Relaxed structures: LaSr on amorphous Al2O3

The learned potential PET-MAD made the oxide and the electrode by melting and quenching. DFT then relaxed the atoms toward forces of 0.1 eV/Å.

A periodic stack of oxide and electrode (Al58La13O87Sr13), relaxed in r2SCAN:
171
Lattice="10.5 0 0 0 10.5 0 0 0 26.239" pbc="T T T"
O 8.847 2.851 0.006
O 9.267 5.948 0.294
O 6.518 6.985 0.36
Al 1.668 3.049 0.535
O 1.007 6.858 0.471
Al 4.87 1.427 0.623
O 3.401 2.461 0.568
Al 8.516 10.408 0.641
O 8.945 8.536 0.716
Al 5.206 6.014 1.096
O 2.254 9.578 1.114
O 0.241 3.94 1.257
O 1.07 1.484 1.369
O 3.592 6.591 1.46
Al 7.484 7.982 1.493
Al 0.066 5.658 1.608
Al 9.32 2.773 1.812
O 7.117 9.656 1.812
O 9.11 0.97 1.939
O 5.681 1.378 2.222
O 7.794 3.507 2.526
O 5.801 5.175 2.488
Al 0.27 0.928 2.832
Al 2.054 9.53 2.835
O 1.202 6.099 2.905
Al 2.847 6.553 3.048
Al 6.491 0.044 3.149
Al 7.635 5.263 3.079
O 9.378 5.597 3.096
O 7.31 7.164 3.055
O 0.245 9.628 3.239
Al 6.477 2.582 3.299
O 10.267 2.477 3.524
O 2.143 0.64 3.582
O 2.733 8.173 3.793
O 3.349 5.184 4.056
O 5.113 3.231 4.25
Al 5.154 5.022 4.162
Al 0.12 5.988 4.295
O 5.727 9.367 4.253
O 7.087 1.253 4.373
Al 6.458 7.726 4.494
O 7.013 4.928 4.723
Al 10.44 9.131 4.907
O 5.158 6.637 5.01
Al 10.444 2.987 5.181
O 0.466 7.469 5.18
Al 2.213 0.799 5.306
O 0.757 4.618 5.269
Al 2.51 4.86 5.622
Al 2.264 8.095 5.609
O 3.971 0.989 5.738
O 1.469 9.708 5.814
O 9.186 9.782 5.842
Al 4.961 9.993 5.787
Al 4.71 2.645 5.876
O 8.832 3.013 5.92
O 1.052 1.892 5.993
O 7.297 7.807 6.015
Al 7.525 4.172 6.22
Al 7.617 1.475 6.258
O 2.739 6.485 6.345
O 3.901 8.697 6.3
O 3.478 3.716 6.516
O 6.346 2.812 6.573
Al 4.429 7.026 6.614
O 6.349 10.351 6.78
Al 7.846 9.327 6.859
O 7.857 5.288 7.504
Al 7.19 6.9 7.595
Sr 0.074 0.438 7.803
O 5.46 6.769 7.961
O 7.944 8.345 8.358
Sr 2.75 3.181 9.014
Sr 8.683 3.851 9.431
Sr 6.471 0.321 9.478
Sr 4.914 6.543 10.425
Sr 9.16 8.02 10.485
La 0.15 1.229 11.807
La 1.298 5.331 12.131
La 2.451 9.553 12.292
Sr 5.047 2.848 12.572
La 6.251 9.124 13.028
La 8.899 4.241 13.227
La 8.318 0.507 13.964
La 10.208 7.72 14.029
La 7.059 6.481 14.59
La 3.318 6.95 14.642
Sr 1.519 2.735 14.791
La 4.654 10.092 15.388
La 0.934 9.933 15.859
Sr 4.703 3.9 16.564
La 10.16 5.613 16.839
La 8.119 8.818 16.845
Al 5.272 7.282 17.079
Sr 8.109 2.364 17.751
Al 7.107 5.377 17.914
O 6.504 7.033 18.527
Sr 2.43 7.994 18.57
O 8.613 4.807 18.88
Sr 3.487 1.235 18.987
O 1.057 5.677 18.963
O 3.802 3.718 19.054
O 7.418 9.609 19.226
O 6.177 1.928 19.351
O 9.106 7.521 19.414
Al 2.656 4.973 19.544
Al 7.378 7.909 19.757
Al 5.5 3.551 19.877
Al 6.505 0.345 20.118
O 3.424 6.477 20.077
Al 10.367 6.479 20.073
Sr 9.735 9.838 20.448
O 4.868 10.33 20.512
Al 8.378 4.433 20.606
O 6.574 4.812 21
O 1.018 7.54 21.003
O 8.694 2.829 21.071
O 2.31 4.601 21.326
O 9.82 5.297 21.319
O 6.543 7.713 21.305
O 7.595 0.393 21.49
O 4.667 2.88 21.478
Al 2.577 6.431 21.655
Al 5.878 6.181 21.916
O 9.005 8.027 22.139
Al 4.296 10.497 22.101
O 2.822 1.097 22.221
Al 8.193 1.782 22.328
Al 2.9 3.026 22.263
Al 0.505 4.755 22.579
O 4.194 6.489 22.596
O 1.152 3.077 22.704
Al 0.164 7.776 22.714
O 3.267 9.127 22.7
O 0.446 9.696 22.756
Al 7.394 8.167 22.907
Al 5.35 2.468 23.107
O 1.307 6.309 23.063
Al 2.008 10.314 23.161
O 5.279 0.706 23.384
O 9.502 1.28 23.448
O 7.072 2.559 23.496
O 6.821 6.454 23.465
Al 4.137 7.899 23.644
O 3.908 3.292 23.799
O 5.656 8.668 23.864
Al 0.092 2.555 23.986
O 7.855 9.533 23.997
O 9.999 4.257 24.082
Al 9.587 9.932 24.057
O 10.167 8.106 24.431
Al 6.229 10.211 24.639
O 2.182 10.297 24.91
Al 6.489 5.903 25.082
O 7.4 4.477 25.227
O 3.327 7.734 25.232
O 1.124 2.166 25.29
Al 7.278 2.57 25.352
Al 4.026 3.687 25.543
Al 9.101 4.487 25.574
O 4.897 5.31 25.72
O 9.983 10.454 25.732
O 7.272 0.741 25.781
O 5.566 2.659 25.784
O 2.452 4.589 25.969
Al 10.023 7.523 26.017
Al 3.291 9.392 25.976
O 4.795 10.317 26.021
Al 1.081 0.547 26.125
Al 2.592 6.342 26.164

A periodic stack of oxide and electrode (Al58La13O87Sr13), relaxed in r2SCAN:
171
Lattice="10.5 0 0 0 10.5 0 0 0 26.1616" pbc="T T T"
O 10.175 0.764 0.001
O 2.417 9.601 0.179
O 7.336 2.318 0.27
O 7.022 7.404 0.354
Al 2.381 7.745 0.5
O 2.651 1.533 0.65
Al 0.653 9.822 0.75
Al 8.506 1.063 0.795
O 4.28 7.839 0.752
O 5.29 3.509 1.087
Al 7.089 4.063 1.104
O 0.407 3.008 1.266
Al 1.565 4.476 1.298
O 2.479 6.147 1.363
O 0.839 8.16 1.5
O 0.031 5.305 1.889
Al 7.311 7.208 2.101
Al 2.806 0.555 2.164
O 6.744 5.554 2.203
O 1.07 0.258 2.4
O 8.825 0.686 2.423
Al 9.809 3.757 2.41
O 8.081 3.606 2.47
Al 0.107 6.94 2.527
Al 4.57 8.215 2.451
Al 4.307 3.343 2.559
O 2.74 4.149 2.726
O 6.282 8.51 2.816
O 8.895 7.37 2.888
O 3.966 1.663 3.094
Al 2.815 5.893 3.054
O 3.535 9.512 3.115
Al 10.234 0.993 3.369
O 4.217 6.799 3.543
O 10.24 2.763 3.812
Al 7.127 4.608 3.823
O 1.381 6.587 3.795
O 5.214 4.01 3.956
O 9.13 5.232 4.433
Al 6.502 9.283 4.449
O 6.293 0.513 4.623
Al 4.67 1.244 4.681
O 6.859 6.258 4.73
Al 8.573 6.934 4.694
O 10.184 0.286 4.986
Al 3.4 9.214 4.982
O 7.654 3.313 5.063
Al 9.4 3.647 5.126
Al 5.185 6.693 5.117
O 7.951 8.697 5.154
O 5.072 8.51 5.256
O 10.075 7.637 5.439
O 3.406 0.388 5.535
Al 1.186 6.949 5.519
Al 7.046 1.828 5.747
Al 4.45 3.878 5.672
Al 9.527 9.304 5.709
O 2.27 8.279 5.871
O 5.318 2.346 5.96
O 2.864 3.185 6.249
O 4.535 5.52 6.234
O 10.337 3.114 6.484
O 1.199 5.625 6.59
Al 10.199 1.164 6.726
O 8.298 1.224 6.753
Al 1.359 3.939 6.969
Al 2.772 1.415 7.062
O 9.95 9.793 7.312
Sr 1.61 9.191 8.214
O 1.558 4.025 8.707
Sr 8.167 10.334 8.805
Sr 3.704 5.196 8.941
Sr 10.375 5.708 9.311
Sr 4.442 0.851 10.118
Sr 0.89 2.154 10.106
La 7.101 3.796 11.268
La 7.178 7.56 11.511
La 3.497 8.097 11.938
La 0.198 8.597 12.005
La 7.143 0.039 12.382
La 5.185 2.886 13.44
Sr 1.815 4.829 13.445
La 8.678 5.007 13.427
La 9.371 1.754 13.572
La 2.216 0.782 13.671
La 5.749 6.319 14.048
La 9.1 8.44 14.663
La 4.449 9.779 14.822
La 2.328 7.919 15.771
Sr 7.093 1.354 16.761
Sr 9.325 4.666 16.989
Sr 3.854 4.277 17.127
Sr 0.972 1.129 17.267
Sr 6.283 8.03 17.531
Al 3.71 10.04 18.211
O 2.072 9.972 18.918
O 7.289 10.429 18.863
O 4.572 1.081 19.006
O 8.127 7.868 19.117
Al 8.992 2.196 19.443
O 2.16 2.372 19.353
O 9.97 0.549 19.488
O 4.742 3.863 19.468
O 4.879 9.2 19.535
Sr 1.206 6.611 19.645
Al 8.693 9.553 19.583
Al 5.865 0.189 19.842
Al 3.843 2.393 19.907
O 10.007 3.692 19.996
O 5.708 6.636 20.06
Al 0.851 10.099 20.114
Al 7.54 6.721 20.246
Al 1.148 3.272 20.441
O 10.302 8.659 20.399
Al 5.71 4.879 20.458
O 7.511 4.926 20.465
Al 4.576 7.899 20.652
O 2.169 4.652 20.839
O 2.865 7.764 21.011
O 8.415 2.226 21.259
O 8.266 9.819 21.336
O 6.059 0.945 21.405
Al 8.628 3.981 21.567
O 3.952 2.545 21.732
O 8.068 7.228 21.814
O 1.444 10.233 21.816
Al 3.395 4.234 22.025
Al 9.338 8.515 22.044
O 1.004 2.479 22.08
O 5.031 4.965 22.141
Al 7.865 0.818 22.215
O 5.445 8.417 22.155
Al 1.922 8.539 22.288
O 9.925 4.654 22.607
O 0.36 7.857 22.823
Al 5.175 1.655 22.857
Al 0.823 0.958 22.973
Al 6.952 7.924 23.04
Al 0.813 3.808 23.236
O 7.586 4.164 23.18
O 9.614 0.54 23.314
O 2.402 4.584 23.439
Al 4.431 9.219 23.381
O 4.12 0.417 23.646
O 6.782 0.85 23.689
Al 5.931 4.764 23.745
O 2.922 8.545 23.66
O 8.373 8.754 23.726
O 6.676 6.525 24.121
O 5.296 3.063 24.223
Al 9.015 4.414 24.291
O 1.719 1.267 24.48
Al 0.318 7.4 24.544
O 5.64 8.805 24.646
O 10.402 3.307 24.688
O 9.548 6.195 24.759
Al 9.245 10.031 24.76
Al 2.85 5.292 25.012
O 4.579 5.725 24.985
Al 6.353 10.386 25.111
O 1.829 6.773 25.207
Al 3.166 0.536 25.372
Al 7.964 6.487 25.383
O 10.449 8.9 25.391
Al 5.388 7.242 25.61
O 7.794 4.767 25.77
Al 1.018 2.29 25.905
Al 5.621 2.406 25.879
O 2.188 3.963 25.921
O 7.876 10.232 25.931
O 5.032 0.741 25.959

A periodic stack of oxide and electrode (Al58La13O87Sr13), relaxed in r2SCAN:
171
Lattice="10.5 0 0 0 10.5 0 0 0 27.201" pbc="T T T"
O 3.141 1.454 0.012
O 8.312 8.155 0.099
O 8.175 1.489 0.481
O 5.618 7.18 0.536
O 0.184 10.14 0.516
O 5.862 10.377 0.494
Al 6.546 8.698 0.555
Al 6.476 5.656 0.73
Al 9.417 6.98 0.831
Al 9.689 0.927 1.176
Al 3.559 6.074 1.261
Al 1.645 8.882 1.4
O 5.031 4.874 1.521
Al 2.259 1.486 1.565
O 8.031 6.112 1.656
Al 7.006 0.666 1.83
O 0.392 7.543 1.777
O 0.519 1.756 2.193
O 3.068 7.692 2.176
O 3.228 2.76 2.261
O 6.925 9.264 2.299
O 2.314 10.335 2.319
O 6.049 2.037 2.364
O 2.347 5.204 2.443
Al 4.939 3.325 2.516
O 8.759 0.619 2.7
Al 1.154 6.394 2.982
Al 8.336 5.722 3.294
O 10.127 5.562 3.432
Al 2.606 3.735 3.631
Al 10.066 1.149 3.699
Al 3.535 7.935 3.903
Al 6.881 8.654 3.931
O 8.046 4.132 4.003
Al 2.217 0.187 4.058
O 4.338 4.07 4.147
O 7.924 7.153 4.245
O 5.278 7.832 4.401
O 1.932 7.118 4.459
O 2.643 1.806 4.563
Al 10.016 4.205 4.606
O 0.517 10.355 4.579
O 1.34 4.226 4.848
O 3.255 9.488 4.785
O 9.964 2.41 4.897
O 7.212 9.85 5.139
Al 7.636 3.811 5.725
Al 4.605 4.599 5.85
Al 8.521 6.83 5.917
O 5.308 1.519 6.045
O 9.052 5.056 6.021
O 10.02 7.799 6.021
Al 3.623 1.837 6.052
Al 1.2 7.076 6.092
Al 6.788 0.614 6.233
Al 5.455 7.467 6.192
Al 0.145 9.509 6.164
O 4.233 6.228 6.347
O 7.963 2.164 6.46
O 6.18 4.269 6.494
O 3.355 3.526 6.637
Al 1.658 4.095 6.617
Al 3.239 9.562 6.59
Al 9.773 1.94 6.665
O 7.066 7.13 6.818
O 1.697 8.67 6.8
O 9.937 0.25 7.133
O 2.882 0.659 7.128
O 4.698 8.779 7.144
O 1.444 5.75 7.19
O 0.458 3.051 7.363
O 6.713 0.123 7.953
Sr 6.005 2.516 8.471
Sr 3.018 6.915 8.822
Al 5.541 9.487 8.805
Sr 6.98 6.247 9.121
Sr 8.715 10.333 9.414
Sr 0.047 4.242 9.541
Sr 2.414 0.729 9.638
La 4.115 4.337 11.675
Sr 5.11 8.422 11.93
La 7.773 3.264 12.159
Sr 8.919 7.282 12.394
La 5.047 1.572 12.794
La 1.942 6.22 12.894
La 1.277 2.642 12.981
La 8.754 0.574 13.467
La 1.785 9.958 13.621
Sr 5.954 5.328 14.709
La 9.871 4.728 15.198
La 2.851 3.397 15.616
La 2.511 6.986 15.857
La 10.105 8.553 15.923
Sr 6.413 8.831 16.115
La 10.156 1.573 16.568
Sr 6.673 2.109 16.826
Sr 2.938 10.182 17.683
O 8.509 1.352 18.622
La 4.556 5.698 18.693
Sr 0.606 5.451 18.979
Al 8.333 10.008 18.999
O 2.796 5.271 19.989
Al 7.885 1.962 20.146
O 9.816 9.164 20.119
O 6.413 5.858 20.243
O 2.384 9.896 20.349
O 6.562 3.183 20.387
Al 3.303 8.261 20.396
O 7.358 0.334 20.601
O 9.241 5.935 20.613
O 5.129 8.612 20.631
O 4.67 0.868 20.689
O 0.956 1.365 20.793
Al 7.739 4.744 20.796
O 9.017 3.09 20.913
Al 0.643 10.067 20.852
Al 2.846 1.089 21.047
Al 5.076 2.537 21.135
O 3.304 2.897 21.074
Al 9.214 7.737 21.094
Al 6.244 7.338 21.174
Al 5.865 10.118 21.265
Al 2.578 4.481 21.504
O 7.641 8.241 21.518
Al 0.088 2.675 21.615
O 0.773 4.343 21.749
O 2.941 7.526 21.953
Al 9.827 5.448 22.504
O 7.955 5.083 22.554
O 10.172 7.215 22.556
O 0.417 9.774 22.573
O 2.826 0.79 22.818
O 5.695 6.841 22.786
O 5.259 2.471 22.889
O 3.523 4.965 22.972
O 5.447 10.139 23.002
Al 3.93 6.751 23.126
O 0.228 2.076 23.279
Al 1.285 0.442 23.629
Al 4.374 1.069 23.702
Al 6.831 5.825 23.726
Al 0.531 8.242 23.745
Al 4.574 3.777 23.937
O 10.046 4.818 24.198
Al 5.298 9.166 24.509
O 5.757 4.808 24.561
O 4.111 7.782 24.62
O 1.769 9.315 24.552
O 3.559 2.541 24.685
Al 10.403 3.113 24.68
O 1.422 6.83 24.737
O 8.017 6.485 24.908
O 9.894 8.834 25.122
O 4.455 0.075 25.216
O 1.063 1.048 25.387
O 6.712 8.875 25.445
Al 8.289 8.17 25.513
O 8.902 3.143 25.586
Al 2.657 7.786 25.631
Al 8.798 5.023 25.695
O 1.286 3.714 25.771
Al 2.322 2.26 25.862
Al 1.2 5.535 25.968
Al 0.771 9.807 26.052
O 5.901 2.269 26.244
Al 7.485 2.768 26.624
Al 4.905 0.953 26.69
O 10.069 5.849 26.766
O 7.427 4.58 26.893
O 2.681 6.185 26.861
O 2.106 8.841 26.923

A periodic stack of oxide and electrode (Al58La13O87Sr13), relaxed in r2SCAN:
171
Lattice="10.5 0 0 0 10.5 0 0 0 26.6996" pbc="T T T"
O 5.231 2.947 0.026
O 8.11 0.132 0.11
O 5.742 6.37 0.111
Al 4.942 4.798 0.34
O 4.449 0.438 0.842
O 3.663 8.182 0.774
O 3.23 4.756 0.885
Al 6.692 2.864 1.004
O 0.554 6.084 1.132
Al 2.017 7.342 1.063
Al 2.889 9.89 1.078
Al 0.637 1.787 1.188
O 7.24 7.931 1.28
Al 5.326 7.719 1.411
Al 8.205 0.431 1.832
O 2.041 0.859 1.751
O 1.391 3.214 1.814
O 6.197 4.325 1.805
O 1.547 8.901 1.946
O 6.734 1.446 2.045
O 9.713 1.34 2.141
Al 5.273 0.485 2.439
Al 2.111 4.75 2.386
Al 10.023 6.054 2.606
O 2.575 6.523 2.613
O 5.312 9.206 2.554
O 8.272 6.011 2.746
O 5.25 6.541 2.861
Al 8.197 7.992 2.892
Al 2.52 2.153 3.003
O 8.123 9.723 2.986
Al 6.647 5.406 3.117
O 9.977 7.735 3.176
O 4.046 1.244 3.492
O 3.125 3.789 3.623
O 0.596 5.085 3.57
Al 0.703 8.938 3.573
Al 9.998 1.315 3.897
Al 3.771 6.752 3.869
O 1.156 1.903 4.163
Al 5.871 8.903 4.209
O 7.183 7.759 4.409
O 6.042 0.091 4.62
O 8.598 1.961 4.625
O 10.324 10.187 4.552
O 6.665 5.061 4.877
O 4.419 8.094 4.874
O 1.739 8.497 4.98
Al 4.562 1.131 5.246
Al 1.195 5.445 5.155
O 2.954 5.836 5.152
Al 7.355 1.071 5.421
Al 3.349 4.066 5.468
O 5.976 2.182 5.83
Al 7.242 6.647 5.848
Al 1.502 2.201 5.864
O 3.28 2.282 5.886
Al 3.255 8.881 5.956
O 1.487 3.966 6.069
Al 6.259 3.903 6.219
O 0.236 6.378 6.228
O 3.906 10.408 6.33
Al 9.925 10.457 6.354
O 8.185 0.101 6.617
Al 0.954 7.901 6.565
O 4.625 4.384 6.678
O 0.366 1.367 6.815
O 10.483 9.11 7.318
O 2.566 8.024 7.351
O 7.465 3.905 7.463
Sr 9.817 4.448 7.562
Sr 4.239 6.308 8.277
Sr 4.154 2.04 8.377
Sr 7.636 9.881 8.887
Al 7.188 3.35 9.184
Sr 1.489 9.41 9.343
Sr 10.258 2.403 11.153
Sr 8.018 6.017 11.48
La 6.536 2.034 11.797
La 1.473 6.203 11.773
La 4.404 8.658 12.1
La 4.347 4.704 12.239
La 3.44 1.341 12.538
La 7.843 9.842 13.262
La 0.756 9.672 13.43
La 1.307 3.943 14.303
La 3.04 7.022 14.916
La 6.19 6.984 14.94
Sr 8.184 3.138 15.081
La 4.675 10.422 15.189
La 9.568 7.257 15.306
La 4.249 3.37 15.811
Sr 1.209 0.774 17.059
Sr 1.034 5.164 17.892
Sr 7.898 10.122 17.996
Sr 6.809 5.639 18.566
Sr 4.143 8.535 18.767
Al 9.622 7.536 18.925
O 9.198 5.757 19.113
O 10.406 0.275 19.328
O 7.831 1.374 19.848
O 2.683 10.229 19.846
O 0.788 7.851 19.948
O 8.404 8.414 19.941
Al 3.681 1.413 19.992
Al 1.013 9.626 20.047
O 5.076 2.749 20.313
Al 9.487 1.343 20.363
Al 9.385 4.608 20.415
O 5.74 7.429 20.416
O 10.226 2.959 20.517
O 0.831 5.253 20.559
Al 6.761 2.475 20.665
O 7.601 4.052 20.662
O 2.688 2.835 20.776
Al 1.824 6.759 21.088
Al 1.246 3.653 21.204
O 3.269 5.535 21.245
O 3.264 7.968 21.223
Al 7.218 8.103 21.15
Al 4.133 3.928 21.321
Al 4.617 6.71 21.65
O 4.012 0.61 21.816
Al 3.002 9.641 21.833
O 1.208 9.909 21.802
O 5.574 5.058 21.87
O 9.302 0.638 22.049
O 9.161 5.219 22.036
O 6.562 1.698 22.338
Al 7.378 5.159 22.265
O 7.412 6.939 22.474
O 6.885 9.31 22.476
Al 7.66 0.374 22.733
O 1.111 7.039 22.833
O 0.994 4.12 22.897
Al 0.235 0.184 22.994
Al 4.852 1.656 22.976
O 4.33 3.331 23.044
Al 0.026 5.651 22.983
O 5.001 6.826 23.473
O 3.024 9.046 23.619
O 1.052 1.566 23.787
Al 5.119 4.899 23.794
Al 6.488 7.851 23.766
O 6.968 4.668 24.05
Al 1.501 8.179 24.245
Al 0.493 3.2 24.293
O 8.043 0.376 24.448
O 0.51 9.686 24.426
O 9.282 2.909 24.498
O 9.751 5.57 24.513
O 4.615 0.925 24.594
Al 4.076 9.707 24.852
O 5.711 9.115 25.013
Al 8.384 4.35 25.175
O 7.743 7.887 25.187
Al 1.417 0.681 25.313
O 4.154 4.748 25.288
Al 7.38 9.611 25.567
Al 8.79 1.542 25.675
O 1.035 4.289 25.653
O 1.343 7.249 25.797
O 2.62 2.23 25.91
Al 2.704 4.014 26.048
O 2.668 10.096 25.963
Al 0.093 5.86 26.075
Al 4.239 1.611 26.218
O 0.054 1.335 26.28
O 7.947 2.917 26.493
O 8.665 5.546 26.58
Al 7.467 6.822 26.619

A periodic stack of oxide and electrode (Al58La13O87Sr13), relaxed in r2SCAN:
171
Lattice="10.5 0 0 0 10.5 0 0 0 25.6259" pbc="T T T"
O 7.798 8.22 0.148
O 10.121 10.028 0.11
Al 10.072 3.136 0.382
O 7.169 5.59 0.691
Al 0.226 6.189 0.789
O 1.94 6.184 0.994
O 1.357 3.027 1.129
O 4.555 1.429 1.207
O 9.189 1.777 1.22
O 4.167 4.437 1.239
O 2.949 9.259 1.297
Al 7.379 1.586 1.382
O 6.624 3.244 1.416
O 9.959 4.707 1.401
O 6.744 10.43 1.377
Al 10.021 0.248 1.698
Al 5 10.145 1.694
O 0.17 7.716 1.792
Al 7.417 8.828 1.826
Al 4.981 3.01 2.013
O 5.63 8.416 2.035
Al 2.903 5.278 2.142
Al 2.002 7.906 2.127
O 1.094 0.776 2.214
Al 7.248 5.72 2.46
O 8.004 7.308 2.732
O 8.936 9.642 2.705
Al 1.482 2.504 2.92
O 3.264 6.875 2.899
Al 2.499 0.014 3.051
O 7.418 1.598 3.203
Al 9.748 4.463 3.161
Al 4.858 7.481 3.288
Al 9.63 7.751 3.278
O 4.287 10.361 3.315
O 2.376 4.154 3.431
O 8.018 4.399 3.385
O 5.77 5.959 3.41
O 1.665 9.039 3.619
O 5.343 3.261 3.726
O 10.487 3.007 3.83
O 10.185 6.021 3.781
O 2.255 1.425 4.181
Al 8.169 0.457 4.335
Al 7.217 3.034 4.312
Al 5.308 4.766 4.648
O 9.94 0.268 4.834
O 4.778 8.28 4.861
Al 5.077 10.091 4.928
O 6.865 10.017 5.022
O 10.083 8.091 5.072
Al 0.693 9.494 5.082
Al 2.498 4.522 5.235
Al 10.101 2.003 5.327
O 8.341 2.106 5.386
O 3.936 5.602 5.356
Al 10.238 6.275 5.559
O 6.55 4.147 5.709
O 4.248 0.667 6.022
Al 2.538 1.401 5.977
O 1.139 5.328 5.994
O 3.062 3.167 6.213
Al 4.483 7.123 6.172
O 8.706 6.046 6.311
O 1.803 10.052 6.319
O 0.753 2.019 6.613
Sr 7.903 8.4 6.739
O 6.054 6.687 6.823
Al 7.256 5.273 7.051
O 3.535 7.874 7.372
Sr 5.227 2.383 7.488
Al 2.583 9.288 7.856
Sr 1.396 4.003 8.114
Sr 0 0.655 8.73
Sr 5.15 7.194 9.206
Sr 8.056 4.422 10.307
La 1.4 7.384 10.568
La 3.196 0.084 10.941
La 6.783 0.535 10.875
La 8.812 8.289 11.174
La 3.795 3.841 11.338
La 0.491 4.539 12.771
La 5.179 7.521 12.798
La 10.295 0.529 13.123
La 6.547 10.024 13.77
La 9.011 7.114 13.873
La 2.352 8.326 13.858
Sr 6.918 3.574 14.033
La 3.14 1.547 14.127
La 3.057 5.026 14.768
Sr 0.124 3.24 16.746
Sr 5.456 7.276 16.774
Sr 8.679 10.25 16.977
Sr 0.559 6.976 17.119
Sr 2.483 10.268 17.709
Sr 5.735 3.037 17.9
Al 3.309 5.064 17.904
Al 8.567 5.218 18.522
O 8.715 1.57 18.832
O 3.547 3.543 18.863
O 6.834 5.233 18.885
O 3.867 8.803 19.132
O 4.149 6.175 19.22
O 6.846 9.888 19.181
O 0.667 3.031 19.323
O 9.324 8.04 19.308
O 1.449 7.006 19.419
O 0.862 0.369 19.677
Al 7.451 0.958 19.881
Al 10.15 1.625 19.888
Al 2.34 2.991 19.94
Al 5.306 9.277 19.936
Al 5.739 6.026 19.967
O 9.661 5.406 20.072
Al 2.987 7.492 20.131
Al 8.004 8.786 20.124
O 6.049 1.921 20.194
Al 10.427 7.032 20.264
O 6.243 7.744 20.304
O 3.005 1.53 20.824
O 8.569 0.007 20.91
Al 0.067 4.145 20.986
Al 1.899 0.104 21.057
O 1.872 4.191 21.221
O 2.212 8.858 21.205
Al 4.739 1.7 21.392
O 9.953 2.523 21.434
O 4.95 10.247 21.361
O 6.274 5.593 21.642
O 3.501 6.6 21.699
O 4.549 3.599 21.835
O 8.128 8.248 21.806
Al 3.244 4.855 22.069
O 0.18 7.172 22.062
Al 6.749 7.235 22.232
Al 6.144 4.054 22.531
O 1.067 0.027 22.613
O 7.508 2.93 22.629
Al 8.635 9.852 22.565
O 9.913 4.659 22.674
Al 1.159 8.63 22.669
O 5.356 8.09 22.993
O 5.317 1.409 23.124
Al 9.342 2.98 23.142
Al 5.35 9.896 23.091
Al 9.555 6.277 23.242
O 7.079 10.141 23.336
O 9.063 1.076 23.489
Al 3.868 7.089 23.514
O 9.919 9.07 23.547
Al 7.222 1.407 23.555
O 7.739 6.541 23.637
O 3.199 5.34 23.771
O 2.505 8.318 23.958
Al 0.217 0.521 24.167
O 5.875 4.258 24.298
O 0.423 2.445 24.454
O 3.63 2.869 24.816
O 4.531 10.197 24.759
Al 4.871 1.546 24.948
O 8.761 3.628 24.874
O 10.111 6.814 24.894
O 1.928 0.549 24.999
Al 4.285 4.743 25.034
O 4.956 6.589 24.988
Al 6.746 6.852 25.138
O 6.706 1.807 25.185
Al 9.455 8.497 25.175
Al 2.893 9.606 25.162
Al 2.043 2.292 25.282
Al 7.149 3.934 25.495
